Relaxed point defects in BC18O2F15 (P-1)

Each is one defect in a periodic cell, named by the atoms that it adds and removes. Nearby atoms may have rearranged, and its site needn't be the most stable one. Unless it was free, the lattice is the bulk crystal's, which may come from another functional.

Be in place of one B atom (B3BeC72F60O8, charge -1), loosely relaxed in r2SCAN+rVV10:
144
Lattice="3.8645 -10.3055 0.1823 11.5624 0.1683 0.259 1.7162 1.2662 14.17" pbc="T T T"
C 4.696 -2.223 0.206
C 3.774 -3.252 0.278
C 10.478 -2.19 0.432
C 9.557 -3.22 0.504
F 6.988 -6.998 0.684
F 5.188 -9.026 0.807
F 12.745 -6.899 0.829
F 10.962 -8.934 0.93
F 0.945 -1.398 0.883
C 5.822 -2.286 1.009
F 6.727 -1.289 0.968
C 3.968 -4.315 1.137
F 3.049 -5.302 1.157
C 11.619 -2.227 1.217
F 8.872 -5.274 1.426
C 9.759 -4.274 1.377
C 6.012 -3.359 1.865
C 5.089 -4.41 1.973
C 11.824 -3.294 2.082
C 10.885 -4.315 2.193
F 8.741 -9.342 2.391
F 3.259 -1.219 2.404
F 14.531 -9.181 2.52
F 7.139 -3.403 2.61
F 9.035 -1.022 2.596
O 5.259 -5.453 2.763
F 12.944 -3.348 2.817
C 2.873 -0.045 2.936
C 7.563 -9.241 3.044
O 11.058 -5.39 3.016
C 8.651 0.166 3.086
C 13.358 -9.046 3.156
C 7.197 -8.049 3.64
F 8.035 -6.992 3.558
F 13.822 -6.779 3.624
C 1.663 0.081 3.594
C 12.994 -7.831 3.709
C 7.433 0.3 3.73
F 6.614 -0.756 3.846
F 12.393 -0.813 3.938
C 5.99 -7.899 4.336
Be 5.458 -5.444 4.275
F 9.18 -3.26 4.324
C 5.164 -9.029 4.365
C 11.781 -7.684 4.372
B 11.24 -5.338 4.373
F 3.344 -3.222 4.403
C 10.936 -8.785 4.459
O 5.671 -6.779 4.959
O 11.48 -6.518 5.019
F 9.763 -8.676 5.1
C 10.238 -3.054 5.131
F 15.526 -8.782 5.244
C 5.43 -3.971 5.232
C 11.223 -4.033 5.231
C 4.448 -3 5.174
F 9.336 -0.939 5.709
C 10.294 -1.869 5.844
F 3.513 -0.885 5.776
C 4.504 -1.799 5.865
C 12.27 -3.765 6.112
C 6.498 -3.658 6.054
F 7.518 -4.55 6.233
F 13.248 -4.672 6.295
C 11.367 -1.625 6.686
C 5.609 -1.525 6.653
C 12.366 -2.579 6.82
C 6.62 -2.469 6.755
F 3.678 -6.55 7.037
F 9.501 -6.445 7.127
F 5.656 -8.442 7.306
F 5.682 -0.353 7.312
F 11.477 -8.33 7.396
F 11.434 -0.472 7.361
F 7.686 -2.219 7.548
F 13.406 -2.358 7.636
C 4.751 -6.309 7.8
C 5.754 -7.262 7.919
C 10.549 -6.217 7.927
C 11.55 -7.171 8.054
F 3.854 -4.228 8.369
C 4.856 -5.12 8.503
F 9.658 -4.128 8.477
C 10.645 -5.031 8.635
C 6.849 -6.995 8.728
F 7.822 -7.917 8.846
C 12.63 -6.919 8.887
F 13.594 -7.846 9.016
C 6.912 -5.808 9.435
C 5.919 -4.839 9.361
F 1.619 -0.295 9.387
C 11.699 -4.759 9.506
C 12.687 -5.733 9.596
O 5.672 -2.354 9.606
F 7.411 -0.201 9.565
O 11.453 -2.276 9.724
F 7.991 -5.59 10.221
B 5.91 -3.544 10.232
C 6.219 -0.091 10.172
C 5.373 -1.192 10.251
C 12.002 -0.012 10.276
F 13.757 -5.52 10.391
B 11.688 -3.457 10.366
C 11.155 -1.11 10.367
F 4.764 -8.208 10.625
F 10.536 -8.115 10.761
C 9.709 -9.171 10.875
C 4.15 -1.033 10.891
C 15.502 -9.095 10.999
F 3.313 -2.082 10.967
C 9.941 -0.956 11.025
F 9.108 -2.006 11.106
C 3.777 0.185 11.428
C 8.481 -9.026 11.496
C 14.282 -8.953 11.636
O 6.107 -3.508 11.587
C 9.575 0.261 11.571
O 11.875 -3.411 11.722
F 4.21 -5.555 11.786
F 9.992 -5.468 11.9
F 8.092 -7.832 11.966
F 2.594 0.317 12.048
F 13.897 -7.76 12.112
F 8.395 0.4 12.192
C 6.276 -4.585 12.408
C 5.335 -5.602 12.524
C 12.043 -4.487 12.545
C 11.107 -5.511 12.649
C 7.399 -4.633 13.228
F 8.305 -3.649 13.162
F 14.059 -3.537 13.317
C 5.53 -6.662 13.397
C 13.164 -4.531 13.367
C 11.301 -6.576 13.516
F 10.405 -7.567 13.573
F 6.159 0.121 13.609
F 16.19 -7.485 13.72
F 4.37 -1.922 13.694
F 11.95 0.126 13.806
F 10.174 -1.918 13.904
C 7.593 -5.683 14.108
C 6.665 -6.708 14.188
C 13.359 -5.588 14.237
C 12.436 -6.618 14.309

Be in place of one B atom (B3BeC72F60O8, charge +1, atomic moments summing to 1.3 μB), loosely relaxed in r2SCAN+rVV10:
144
Lattice="3.8645 -10.3055 0.1823 11.5624 0.1683 0.259 1.7162 1.2662 14.17" pbc="T T T"
C 3.763 -3.3 0.247
C 4.69 -2.263 0.223
C 10.512 -2.194 0.437
C 9.578 -3.215 0.52
F 6.971 -6.944 0.717
F 5.193 -8.989 0.84
F 12.739 -6.913 0.824
F 10.929 -8.937 0.931
F 1.009 -1.436 0.879
C 5.838 -2.298 1.042
F 6.696 -1.288 0.985
F 3.087 -5.353 1.141
C 3.97 -4.367 1.09
C 11.661 -2.251 1.211
C 9.78 -4.27 1.392
F 8.869 -5.251 1.464
C 6.033 -3.356 1.894
C 5.098 -4.423 1.971
C 11.863 -3.324 2.07
C 10.915 -4.334 2.193
F 8.71 -9.235 2.393
F 3.343 -1.139 2.45
F 14.554 -9.23 2.579
F 9.007 -1.05 2.6
F 7.115 -3.4 2.672
O 5.219 -5.415 2.786
F 12.999 -3.388 2.79
C 7.549 -9.159 3.043
O 11.081 -5.41 3.013
C 2.893 -0.005 2.971
C 8.637 0.141 3.093
C 13.361 -9.084 3.18
C 7.115 -7.992 3.613
F 7.858 -6.886 3.557
C 1.658 0.02 3.63
C 13.006 -7.864 3.729
F 13.86 -6.829 3.658
C 7.412 0.292 3.721
F 6.567 -0.75 3.826
F 12.482 -0.92 3.953
C 5.878 -7.929 4.318
Be 5.444 -5.42 4.32
F 9.17 -3.296 4.345
C 5.099 -9.121 4.395
C 10.923 -8.788 4.443
C 11.786 -7.701 4.374
B 11.259 -5.354 4.371
F 3.431 -3.183 4.361
O 5.479 -6.845 4.882
F 9.728 -8.663 5.044
O 11.488 -6.535 5.016
C 10.24 -3.079 5.138
C 11.237 -4.046 5.222
C 4.506 -2.997 5.168
F 15.488 -8.908 5.276
C 5.471 -3.977 5.264
F 9.314 -0.974 5.719
F 3.601 -0.852 5.688
C 4.561 -1.776 5.844
C 10.284 -1.892 5.851
C 12.292 -3.763 6.089
C 6.523 -3.661 6.112
F 13.291 -4.653 6.236
F 7.515 -4.56 6.301
C 11.365 -1.642 6.684
C 5.654 -1.501 6.656
C 12.382 -2.579 6.805
C 6.652 -2.45 6.799
F 3.662 -6.528 7.029
F 9.487 -6.434 7.119
F 5.639 -8.422 7.283
F 5.732 -0.324 7.283
F 11.457 -8.322 7.391
F 11.43 -0.487 7.35
F 13.439 -2.344 7.593
F 7.707 -2.223 7.585
C 4.736 -6.295 7.787
C 5.739 -7.248 7.912
C 10.538 -6.211 7.919
C 11.538 -7.165 8.051
F 3.858 -4.208 8.346
C 4.852 -5.099 8.49
F 9.657 -4.12 8.464
C 10.643 -5.023 8.628
C 6.84 -6.995 8.72
F 7.802 -7.918 8.836
C 12.623 -6.923 8.882
F 13.585 -7.849 9.009
C 5.916 -4.823 9.348
C 6.902 -5.801 9.426
F 1.616 -0.266 9.365
C 11.698 -4.751 9.498
C 12.68 -5.732 9.588
O 5.683 -2.334 9.602
F 7.413 -0.179 9.569
O 11.468 -2.262 9.723
F 7.975 -5.593 10.212
B 5.91 -3.526 10.221
C 5.374 -1.17 10.246
C 6.221 -0.07 10.172
C 12.003 0.007 10.264
F 13.753 -5.524 10.379
B 11.691 -3.449 10.361
C 11.164 -1.098 10.364
F 4.76 -8.188 10.617
F 10.525 -8.092 10.765
C 9.704 -9.15 10.875
F 3.313 -2.076 10.948
C 4.144 -1.023 10.875
C 15.503 -9.08 10.993
C 9.952 -0.955 11.032
F 9.123 -2.009 11.118
C 3.765 0.194 11.415
C 8.469 -9.016 11.489
C 14.286 -8.95 11.643
O 6.102 -3.503 11.581
C 9.585 0.259 11.584
O 11.874 -3.408 11.72
F 4.22 -5.573 11.772
F 9.97 -5.453 11.905
F 8.071 -7.826 11.962
F 2.58 0.319 12.032
F 13.903 -7.762 12.13
F 8.409 0.385 12.223
C 6.268 -4.578 12.396
C 5.336 -5.604 12.512
C 12.035 -4.486 12.537
C 11.091 -5.504 12.643
C 7.388 -4.611 13.23
F 8.28 -3.619 13.17
F 14.064 -3.559 13.31
C 5.536 -6.661 13.397
C 13.158 -4.544 13.358
C 11.283 -6.571 13.51
F 10.375 -7.554 13.578
F 6.175 0.065 13.64
F 16.21 -7.483 13.73
F 4.388 -1.969 13.651
F 11.987 0.127 13.822
F 10.176 -1.896 13.948
C 7.59 -5.657 14.119
C 6.67 -6.687 14.198
C 13.351 -5.6 14.233
C 12.418 -6.621 14.304

Be in place of one B atom (B3BeC72F60O8, atomic moments summing to 0.7 μB), loosely relaxed in r2SCAN+rVV10:
144
Lattice="3.8645 -10.3055 0.1823 11.5624 0.1683 0.259 1.7162 1.2662 14.17" pbc="T T T"
C 4.693 -2.257 0.231
C 3.765 -3.292 0.268
C 10.509 -2.194 0.437
C 9.575 -3.214 0.519
F 6.979 -6.961 0.711
F 5.188 -8.994 0.841
F 12.739 -6.919 0.828
F 10.931 -8.937 0.933
F 1.003 -1.435 0.878
C 5.831 -2.294 1.039
F 6.706 -1.287 0.985
C 3.97 -4.354 1.12
F 3.078 -5.346 1.159
C 11.657 -2.251 1.211
C 9.777 -4.269 1.391
F 8.869 -5.252 1.459
C 6.028 -3.354 1.896
C 5.097 -4.417 1.976
C 11.86 -3.322 2.071
C 10.911 -4.333 2.193
F 8.71 -9.206 2.4
F 3.35 -1.134 2.446
F 14.554 -9.227 2.574
F 9.011 -1.043 2.596
F 7.125 -3.392 2.662
O 5.248 -5.433 2.777
F 12.993 -3.389 2.792
C 7.539 -9.147 3.046
O 11.078 -5.409 3.013
C 2.898 0.005 2.964
C 8.638 0.147 3.087
C 13.364 -9.078 3.179
C 7.102 -7.975 3.616
F 7.862 -6.874 3.561
C 1.669 0.044 3.623
C 13.008 -7.861 3.732
F 13.859 -6.824 3.668
C 7.41 0.297 3.708
F 6.563 -0.742 3.797
F 12.486 -0.897 3.95
C 5.87 -7.914 4.313
Be 5.453 -5.416 4.311
F 9.18 -3.296 4.334
C 5.096 -9.099 4.391
C 10.927 -8.783 4.435
C 11.788 -7.693 4.376
B 11.26 -5.35 4.372
F 3.421 -3.198 4.352
O 5.466 -6.829 4.894
F 9.734 -8.654 5.039
O 11.492 -6.528 5.022
C 10.244 -3.076 5.133
C 11.241 -4.043 5.222
C 4.502 -2.987 5.158
F 15.477 -8.901 5.275
C 5.472 -3.967 5.251
F 9.325 -0.968 5.713
F 3.591 -0.848 5.694
C 10.292 -1.89 5.845
C 4.561 -1.779 5.834
C 12.295 -3.761 6.09
C 6.527 -3.655 6.09
F 13.29 -4.655 6.243
F 7.521 -4.567 6.28
C 5.651 -1.503 6.643
C 11.368 -1.636 6.683
C 12.382 -2.577 6.803
C 6.651 -2.457 6.774
F 3.651 -6.539 7.044
F 9.489 -6.435 7.115
F 5.632 -8.426 7.291
F 5.73 -0.326 7.285
F 11.454 -8.325 7.389
F 11.432 -0.482 7.355
F 13.433 -2.339 7.599
F 7.705 -2.21 7.573
C 4.728 -6.301 7.803
C 5.733 -7.251 7.92
C 10.538 -6.212 7.919
C 11.536 -7.168 8.051
F 3.85 -4.214 8.368
C 4.846 -5.11 8.504
F 9.661 -4.119 8.467
C 10.643 -5.026 8.628
C 6.836 -6.994 8.722
F 7.804 -7.919 8.832
C 12.618 -6.925 8.883
F 13.577 -7.856 9.011
C 6.905 -5.805 9.426
C 5.915 -4.831 9.353
F 1.618 -0.275 9.374
C 11.698 -4.756 9.498
C 12.681 -5.737 9.59
O 5.684 -2.342 9.601
F 7.418 -0.185 9.579
O 11.467 -2.27 9.72
F 7.986 -5.59 10.206
B 5.912 -3.534 10.223
C 5.377 -1.18 10.246
C 6.222 -0.077 10.176
C 12.003 -0.001 10.27
F 13.752 -5.531 10.384
B 11.694 -3.455 10.361
C 11.163 -1.106 10.364
F 4.758 -8.196 10.622
F 10.53 -8.1 10.772
C 9.705 -9.157 10.878
F 3.316 -2.078 10.949
C 4.148 -1.026 10.877
C 15.501 -9.087 10.997
C 9.953 -0.958 11.03
F 9.123 -2.012 11.115
C 3.767 0.19 11.415
C 8.47 -9.02 11.489
C 14.284 -8.955 11.645
O 6.103 -3.505 11.582
C 9.583 0.255 11.584
O 11.878 -3.411 11.719
F 4.223 -5.572 11.774
F 9.977 -5.455 11.904
F 8.073 -7.828 11.958
F 2.58 0.317 12.031
F 13.898 -7.766 12.129
F 8.407 0.382 12.22
C 6.274 -4.584 12.397
C 5.341 -5.609 12.516
C 12.039 -4.49 12.537
C 11.096 -5.508 12.647
C 7.392 -4.626 13.226
F 8.285 -3.63 13.171
F 14.066 -3.564 13.308
C 5.535 -6.664 13.399
C 13.16 -4.549 13.358
C 11.281 -6.575 13.514
F 10.373 -7.558 13.579
F 6.166 0.068 13.631
F 16.202 -7.488 13.73
F 4.384 -1.968 13.67
F 11.982 0.127 13.821
F 10.176 -1.894 13.942
C 7.594 -5.667 14.115
C 6.668 -6.692 14.196
C 13.352 -5.603 14.234
C 12.417 -6.622 14.305

N in place of one O atom (B4C72F60NO7, charge -1), loosely relaxed in r2SCAN+rVV10:
144
Lattice="3.8645 -10.3055 0.1823 11.5624 0.1683 0.259 1.7162 1.2662 14.17" pbc="T T T"
C 4.698 -2.229 0.236
C 3.779 -3.26 0.323
C 10.481 -2.175 0.435
C 9.56 -3.206 0.501
F 6.996 -6.984 0.682
F 5.191 -9.009 0.815
F 12.743 -6.893 0.829
F 10.965 -8.931 0.934
F 0.942 -1.377 0.903
C 5.826 -2.283 1.038
F 6.735 -1.284 0.981
F 3.042 -5.297 1.193
C 3.974 -4.316 1.189
C 11.616 -2.206 1.227
F 8.875 -5.262 1.415
C 9.76 -4.26 1.374
C 6.006 -3.344 1.908
C 5.088 -4.408 2.051
C 11.816 -3.271 2.096
C 10.881 -4.298 2.197
F 8.756 -9.264 2.42
F 14.522 -9.181 2.525
F 3.247 -1.114 2.489
F 7.146 -3.358 2.643
F 9.034 -1.025 2.619
F 12.926 -3.312 2.845
N 5.255 -5.475 2.859
O 11.053 -5.376 3.017
C 2.865 0.076 2.978
C 7.575 -9.137 3.057
C 8.645 0.166 3.098
C 13.348 -9.045 3.16
C 7.213 -7.931 3.631
F 8.077 -6.903 3.561
F 13.806 -6.774 3.618
C 1.649 0.216 3.621
C 12.983 -7.826 3.706
C 7.425 0.3 3.74
F 6.606 -0.755 3.862
F 12.375 -0.671 3.988
B 5.454 -5.437 4.205
C 6.004 -7.766 4.305
F 3.355 -3.376 4.294
C 5.158 -8.872 4.357
C 11.77 -7.681 4.37
B 11.237 -5.332 4.373
F 9.17 -3.267 4.35
C 10.928 -8.782 4.463
O 5.703 -6.624 4.955
O 11.469 -6.514 5.017
F 9.754 -8.673 5.103
C 5.443 -4.142 5.138
C 4.45 -3.172 5.06
C 10.235 -3.056 5.145
F 15.525 -8.603 5.236
C 11.223 -4.032 5.239
F 3.531 -1.056 5.64
F 9.326 -0.943 5.73
C 4.513 -1.973 5.755
C 10.292 -1.868 5.854
C 6.506 -3.843 5.984
C 12.273 -3.759 6.114
F 7.516 -4.731 6.16
F 13.253 -4.665 6.297
C 5.603 -1.703 6.565
C 6.609 -2.65 6.682
C 11.374 -1.621 6.685
C 12.375 -2.572 6.82
F 3.689 -6.543 7.034
F 9.501 -6.453 7.133
F 5.684 -0.531 7.219
F 5.673 -8.425 7.289
F 11.448 -0.463 7.35
F 11.481 -8.333 7.4
F 7.672 -2.411 7.478
F 13.419 -2.347 7.631
C 4.753 -6.307 7.81
C 5.759 -7.257 7.928
C 10.55 -6.223 7.93
C 11.555 -7.173 8.056
F 3.857 -4.226 8.375
C 4.856 -5.121 8.517
F 9.654 -4.138 8.481
C 10.646 -5.036 8.638
C 6.851 -6.996 8.743
F 7.826 -7.915 8.858
C 12.636 -6.918 8.886
F 13.604 -7.841 9.012
C 5.916 -4.841 9.377
F 1.621 -0.294 9.398
C 6.91 -5.81 9.453
C 11.7 -4.76 9.506
F 7.4 -0.203 9.528
C 12.692 -5.731 9.595
O 5.674 -2.36 9.597
O 11.453 -2.278 9.724
F 7.987 -5.592 10.238
B 5.909 -3.542 10.242
C 5.373 -1.194 10.238
C 6.215 -0.092 10.151
C 12.001 -0.012 10.283
F 13.762 -5.516 10.388
B 11.687 -3.459 10.369
C 11.155 -1.112 10.367
F 4.766 -8.207 10.63
F 10.538 -8.117 10.75
C 9.713 -9.174 10.866
C 4.158 -1.038 10.893
C 15.503 -9.094 11.003
F 3.324 -2.089 10.974
C 9.94 -0.955 11.023
F 9.106 -2.005 11.1
C 3.788 0.178 11.437
C 8.491 -9.032 11.5
C 14.281 -8.952 11.637
O 6.101 -3.493 11.595
C 9.572 0.262 11.568
O 11.873 -3.41 11.724
F 4.211 -5.545 11.793
F 9.988 -5.466 11.9
F 8.106 -7.84 11.974
F 13.897 -7.758 12.111
F 2.609 0.31 12.064
F 8.391 0.401 12.185
C 6.27 -4.565 12.424
C 5.333 -5.586 12.537
C 12.042 -4.487 12.548
C 11.104 -5.509 12.649
C 7.39 -4.61 13.247
F 8.296 -3.626 13.175
F 14.057 -3.53 13.318
C 5.53 -6.647 13.409
C 13.164 -4.525 13.368
C 11.304 -6.572 13.517
F 10.411 -7.564 13.575
F 6.16 0.109 13.623
F 16.193 -7.474 13.728
F 4.372 -1.94 13.737
F 11.954 0.14 13.806
F 10.181 -1.907 13.895
C 7.592 -5.661 14.123
C 6.666 -6.688 14.2
C 13.357 -5.583 14.238
C 12.438 -6.617 14.312

N in place of one O atom (B4C72F60NO7, charge +1), loosely relaxed in r2SCAN+rVV10:
144
Lattice="3.8645 -10.3055 0.1823 11.5624 0.1683 0.259 1.7162 1.2662 14.17" pbc="T T T"
C 3.764 -3.352 0.282
C 4.71 -2.327 0.287
C 10.502 -2.157 0.429
C 9.578 -3.187 0.507
F 6.957 -6.899 0.725
F 5.194 -8.97 0.829
F 12.745 -6.944 0.812
F 10.954 -8.982 0.905
F 0.997 -1.396 0.871
F 6.711 -1.352 1.04
F 3.049 -5.387 1.144
C 3.951 -4.432 1.104
C 5.864 -2.37 1.1
C 11.65 -2.211 1.204
F 8.878 -5.231 1.43
C 9.784 -4.245 1.375
C 6.049 -3.43 1.937
C 5.062 -4.49 2.048
C 11.854 -3.282 2.064
C 10.914 -4.302 2.185
F 8.755 -9.208 2.341
F 3.298 -1.069 2.432
F 14.535 -9.201 2.555
F 9.011 -1.043 2.622
F 7.104 -3.484 2.733
F 12.991 -3.336 2.783
C 2.899 0.109 2.934
C 7.585 -9.09 2.985
N 5.036 -5.385 2.97
O 11.083 -5.381 3.001
C 8.637 0.152 3.104
C 13.351 -9.066 3.175
C 7.208 -7.882 3.544
F 8.033 -6.829 3.481
F 13.82 -6.798 3.629
C 1.681 0.215 3.596
C 12.984 -7.846 3.716
C 7.411 0.297 3.731
F 6.578 -0.757 3.835
F 12.443 -0.686 3.966
C 6.002 -7.763 4.238
F 3.408 -3.327 4.245
C 5.172 -8.882 4.338
B 5.443 -5.438 4.329
C 10.91 -8.785 4.449
C 11.764 -7.691 4.366
B 11.248 -5.338 4.363
F 9.157 -3.295 4.359
O 5.719 -6.632 4.936
O 11.463 -6.523 5.004
F 9.721 -8.667 5.06
C 4.46 -3.139 5.073
C 10.232 -3.071 5.143
F 15.565 -8.623 5.24
C 5.424 -4.135 5.199
C 11.23 -4.036 5.224
F 3.577 -0.999 5.589
F 9.298 -0.97 5.733
C 4.526 -1.933 5.753
C 10.276 -1.879 5.853
C 6.489 -3.846 6.054
C 12.285 -3.751 6.092
F 7.471 -4.749 6.235
F 13.284 -4.64 6.245
C 5.612 -1.681 6.58
C 6.604 -2.64 6.732
C 11.363 -1.62 6.678
C 12.377 -2.56 6.803
F 3.714 -6.561 7.006
F 9.5 -6.46 7.12
F 5.706 -0.509 7.211
F 5.712 -8.418 7.276
F 11.43 -0.462 7.337
F 11.48 -8.34 7.388
F 7.655 -2.409 7.527
F 13.431 -2.325 7.592
C 4.759 -6.322 7.807
C 5.775 -7.259 7.937
C 10.549 -6.234 7.917
C 11.554 -7.183 8.048
F 3.85 -4.238 8.347
C 4.845 -5.129 8.511
F 9.653 -4.151 8.469
C 10.645 -5.045 8.631
C 6.857 -6.997 8.766
F 7.835 -7.906 8.891
C 12.637 -6.933 8.88
F 13.606 -7.849 9.007
C 5.9 -4.839 9.377
F 1.615 -0.289 9.386
C 6.896 -5.805 9.472
C 11.695 -4.768 9.507
F 7.393 -0.19 9.536
C 12.683 -5.742 9.593
O 5.66 -2.344 9.59
O 11.46 -2.282 9.731
B 5.886 -3.529 10.222
C 5.358 -1.178 10.232
C 6.208 -0.079 10.152
F 7.96 -5.577 10.27
C 11.998 -0.013 10.274
F 13.751 -5.533 10.387
B 11.683 -3.467 10.371
C 11.155 -1.115 10.367
F 4.758 -8.209 10.631
F 10.529 -8.107 10.764
C 9.705 -9.162 10.875
C 4.138 -1.031 10.881
C 15.497 -9.097 11
F 3.308 -2.084 10.967
C 9.941 -0.966 11.028
F 9.109 -2.018 11.115
C 3.768 0.185 11.431
C 8.478 -9.027 11.506
C 14.277 -8.962 11.643
O 6.078 -3.481 11.587
C 9.574 0.248 11.579
O 11.862 -3.423 11.732
F 4.205 -5.569 11.774
F 9.955 -5.46 11.934
F 8.085 -7.838 11.987
F 13.898 -7.774 12.131
F 2.587 0.313 12.054
F 8.398 0.374 12.221
C 6.239 -4.549 12.407
C 5.318 -5.585 12.516
C 12.027 -4.501 12.549
C 11.084 -5.52 12.661
C 7.357 -4.574 13.248
F 8.244 -3.576 13.18
F 14.059 -3.576 13.322
C 5.532 -6.644 13.395
C 13.152 -4.563 13.366
C 11.281 -6.595 13.518
F 10.372 -7.578 13.581
F 16.221 -7.476 13.719
F 4.404 -1.984 13.677
F 6.219 -0.005 13.707
F 11.966 0.164 13.818
F 10.175 -1.878 13.933
C 7.576 -5.625 14.128
C 6.667 -6.665 14.199
C 13.349 -5.626 14.23
C 12.423 -6.653 14.299

N in place of one O atom (B4C72F60NO7, atomic moments summing to 0.7 μB), loosely relaxed in r2SCAN+rVV10:
144
Lattice="3.8645 -10.3055 0.1823 11.5624 0.1683 0.259 1.7162 1.2662 14.17" pbc="T T T"
C 3.757 -3.309 0.301
C 4.701 -2.283 0.269
C 10.499 -2.164 0.428
C 9.578 -3.195 0.503
F 6.963 -6.942 0.708
F 5.191 -8.996 0.816
F 12.739 -6.941 0.815
F 10.956 -8.978 0.907
F 0.98 -1.389 0.882
F 6.724 -1.345 1.022
C 5.84 -2.344 1.079
F 3.012 -5.333 1.177
C 3.928 -4.369 1.152
C 11.641 -2.209 1.212
F 8.881 -5.245 1.422
C 9.779 -4.252 1.372
C 6.014 -3.404 1.935
C 5.035 -4.446 2.06
C 11.842 -3.276 2.077
C 10.905 -4.3 2.189
F 8.757 -9.227 2.36
F 3.282 -1.088 2.443
F 14.534 -9.198 2.548
F 9.02 -1.038 2.621
F 7.096 -3.454 2.714
F 12.966 -3.322 2.81
C 2.895 0.097 2.943
C 7.587 -9.106 3.009
N 5.06 -5.388 2.967
O 11.076 -5.379 3.005
C 8.64 0.156 3.1
C 13.353 -9.061 3.171
F 8.061 -6.849 3.505
C 7.226 -7.899 3.581
F 13.818 -6.794 3.629
C 1.682 0.226 3.6
C 12.985 -7.843 3.714
C 7.416 0.299 3.731
F 6.586 -0.753 3.84
F 12.425 -0.667 3.97
C 5.188 -8.865 4.341
C 6.028 -7.756 4.273
B 5.435 -5.43 4.313
F 3.375 -3.335 4.298
C 11.768 -7.687 4.367
B 11.246 -5.335 4.366
F 9.159 -3.294 4.357
C 10.917 -8.783 4.451
O 5.751 -6.613 4.954
O 11.467 -6.519 5.008
F 9.733 -8.667 5.074
C 4.449 -3.143 5.095
C 10.233 -3.067 5.143
F 15.572 -8.599 5.238
C 5.418 -4.135 5.209
C 11.229 -4.034 5.228
F 3.574 -0.999 5.618
F 9.305 -0.962 5.73
C 4.527 -1.935 5.768
C 10.282 -1.876 5.848
C 6.485 -3.839 6.055
C 12.284 -3.751 6.095
F 7.474 -4.741 6.231
F 13.275 -4.649 6.258
C 5.616 -1.67 6.584
C 6.604 -2.633 6.726
C 11.366 -1.613 6.672
C 12.374 -2.56 6.795
F 3.701 -6.566 7.021
F 9.502 -6.468 7.122
F 5.715 -0.494 7.215
F 5.692 -8.43 7.292
F 11.435 -0.453 7.332
F 11.478 -8.348 7.386
F 7.664 -2.399 7.515
F 13.426 -2.321 7.591
C 4.753 -6.325 7.814
C 5.766 -7.266 7.941
C 10.55 -6.237 7.923
C 11.553 -7.189 8.048
F 3.85 -4.24 8.357
C 4.847 -5.133 8.514
F 9.655 -4.15 8.471
C 10.644 -5.05 8.632
C 6.853 -7 8.759
F 7.832 -7.912 8.881
C 12.632 -6.933 8.881
F 13.601 -7.855 9.005
C 5.906 -4.844 9.373
F 1.617 -0.298 9.386
C 6.904 -5.808 9.46
C 11.697 -4.774 9.504
F 7.397 -0.203 9.533
C 12.686 -5.748 9.592
O 5.662 -2.355 9.587
O 11.46 -2.291 9.719
C 6.21 -0.09 10.15
F 7.978 -5.58 10.246
B 5.894 -3.538 10.227
C 5.361 -1.189 10.229
C 11.998 -0.021 10.273
F 13.755 -5.532 10.388
B 11.686 -3.472 10.366
C 11.156 -1.124 10.36
F 4.757 -8.217 10.625
F 10.532 -8.118 10.759
C 9.706 -9.173 10.869
C 4.143 -1.035 10.878
C 15.497 -9.106 10.997
F 3.31 -2.086 10.96
C 9.942 -0.972 11.019
F 9.11 -2.024 11.101
C 3.774 0.182 11.425
C 8.481 -9.03 11.499
C 14.277 -8.967 11.636
O 6.083 -3.491 11.585
C 9.574 0.243 11.568
O 11.867 -3.424 11.724
F 4.21 -5.565 11.772
F 9.969 -5.466 11.917
F 8.093 -7.838 11.975
F 2.593 0.313 12.048
F 13.892 -7.777 12.119
F 8.395 0.373 12.198
C 6.257 -4.568 12.404
C 5.328 -5.598 12.514
C 12.032 -4.502 12.545
C 11.091 -5.522 12.653
C 7.377 -4.606 13.228
F 8.266 -3.603 13.179
F 14.059 -3.568 13.316
C 5.53 -6.658 13.389
C 13.156 -4.558 13.364
C 11.286 -6.594 13.513
F 10.381 -7.579 13.575
F 16.203 -7.487 13.714
F 4.39 -1.955 13.687
F 6.201 0.041 13.668
F 11.969 0.154 13.81
F 10.185 -1.889 13.917
C 7.58 -5.653 14.109
C 6.663 -6.688 14.185
C 13.348 -5.621 14.228
C 12.426 -6.651 14.299
